Relaxed crystal structures

Sr3SnO4 (P4/mmm), relaxed in r2SCAN:
{"group": "P4/mmm", "cell": {"a": 3.641, "c": 10.263}, "sites": [["Sr", "1a", 0, 0, 0], ["Sr", "2h", 0.5, 0.5, 0.2543], ["Sn", "1b", 0, 0, 0.5], ["O", "1c", 0.5, 0.5, 0], ["O", "1d", 0.5, 0.5, 0.5], ["O", "2g", 0, 0, 0.2499]]}

Sr3SnO4 (R3m), relaxed in r2SCAN:
{"group": "R3m", "cell": {"a": 7.404, "c": 8.719}, "sites": [["Sn", "3a", 0, 0, 0.05], ["O", "3a", 0, 0, 0.5471], ["Sr", "9b", 0.1671, -0.1671, 0.3803], ["O", "9b", -0.1362, 0.1362, 0.1807]]}

Sr3SnO4 (P21/m), relaxed in r2SCAN:
{"group": "P2_1/m", "cell": {"a": 7.145, "b": 7.34, "c": 5.278, "beta": 90.59}, "sites": [["Sn", "2e", 0.0641, 0.25, -0.0141], ["O", "4f", 0.2732, 0.0465, 0.0039], ["O", "2e", 0.0033, 0.25, 0.3634], ["Sr", "2e", 0.5488, 0.25, 0.004], ["O", "2e", 0.5176, 0.25, 0.5082], ["Sr", "4f", 0.2463, 0.0044, 0.4962]]}

Sr3SnO4 (Cm), relaxed in r2SCAN:
{"group": "Cm", "cell": {"a": 7.26, "b": 7.499, "c": 6.211, "beta": 125.7}, "sites": [["Sn", "2a", 0.04, 0, 0.04], ["O", "4b", 0.2254, 0.1998, 0.0264], ["Sr", "2a", 0.5324, 0, 0.0243], ["O", "2a", 0.2954, 0, 0.5284], ["O", "2a", 0.7817, 0, 0.5027], ["Sr", "4b", 0.5354, 0.2502, 0.5267]]}

Sr3SnO4 (Pa-3), relaxed in r2SCAN:
{"group": "Pa-3", "cell": {"a": 10.317}, "sites": [["O", "4a", 0, 0, 0], ["O", "4b", 0.5, 0.5, 0.5], ["Sn", "8c", 0.2516, 0.2516, 0.2516], ["Sr", "24d", 0.2504, 0.0069, 0], ["O", "24d", 0.2493, 0.2644, 0.0504]]}

Sr3SnO4 (P63mc), relaxed in r2SCAN:
{"group": "P6_3mc", "cell": {"a": 7.219, "c": 6.133}, "sites": [["Sr", "6c", 0.1677, 0.8323, 0], ["Sn", "2b", "1/3", "2/3", 0.479], ["O", "2a", 0, 0, 0.2415], ["O", "6c", 0.471, 0.529, 0.2915]]}

Sr3SnO4 (Pbcm), relaxed in r2SCAN:
{"group": "Pbcm", "cell": {"a": 7.152, "b": 10.568, "c": 7.308}, "sites": [["Sn", "4d", 0.0646, -0.0067, 0.25], ["O", "8e", 0.2718, 0.0028, 0.0429], ["O", "4d", -0.0008, 0.1813, 0.25], ["Sr", "4d", 0.5428, 0.0015, 0.25], ["O", "4d", 0.5005, 0.2539, 0.25], ["Sr", "4c", 0.2442, 0.25, 0], ["Sr", "4c", 0.7526, 0.25, 0]]}

Sr3GeO4 (Pa-3), relaxed in r2SCAN:
{"group": "Pa-3", "cell": {"a": 10.158}, "sites": [["O", "4a", 0, 0, 0], ["O", "4b", 0.5, 0.5, 0.5], ["Ge", "8c", 0.2467, 0.2467, 0.2467], ["Sr", "24d", 0.2503, 0.0087, -0.0014], ["O", "24d", 0.2522, 0.2642, 0.0629]]}

Sr3GeO4 (P21/m), relaxed in r2SCAN:
{"group": "P2_1/m", "cell": {"a": 7.067, "b": 7.419, "c": 5.285, "beta": 104.57}, "sites": [["Ge", "2e", 0.1058, 0.25, -0.1035], ["O", "4f", 0.2787, 0.0581, -0.0768], ["O", "2e", 0.0029, 0.25, 0.5389], ["Sr", "2e", 0.5818, 0.25, 0.0259], ["O", "2e", 0.5261, 0.25, 0.511], ["Sr", "4f", 0.2379, 0.0163, 0.4227]]}

Sr3SnO4 (Cmc21), relaxed in r2SCAN:
{"group": "Cmc2_1", "cell": {"a": 7.381, "b": 7.194, "c": 10.345}, "sites": [["Sr", "4a", 0, -0.0005, 0], ["Sr", "8b", 0.2442, 0.267, 0.2494], ["Sn", "4a", 0, 0.4994, 0.4969], ["O", "4a", 0, 0.0114, 0.2512], ["O", "4a", 0, 0.4636, 0.696], ["O", "8b", 0.2037, 0.3, 0.0009]]}
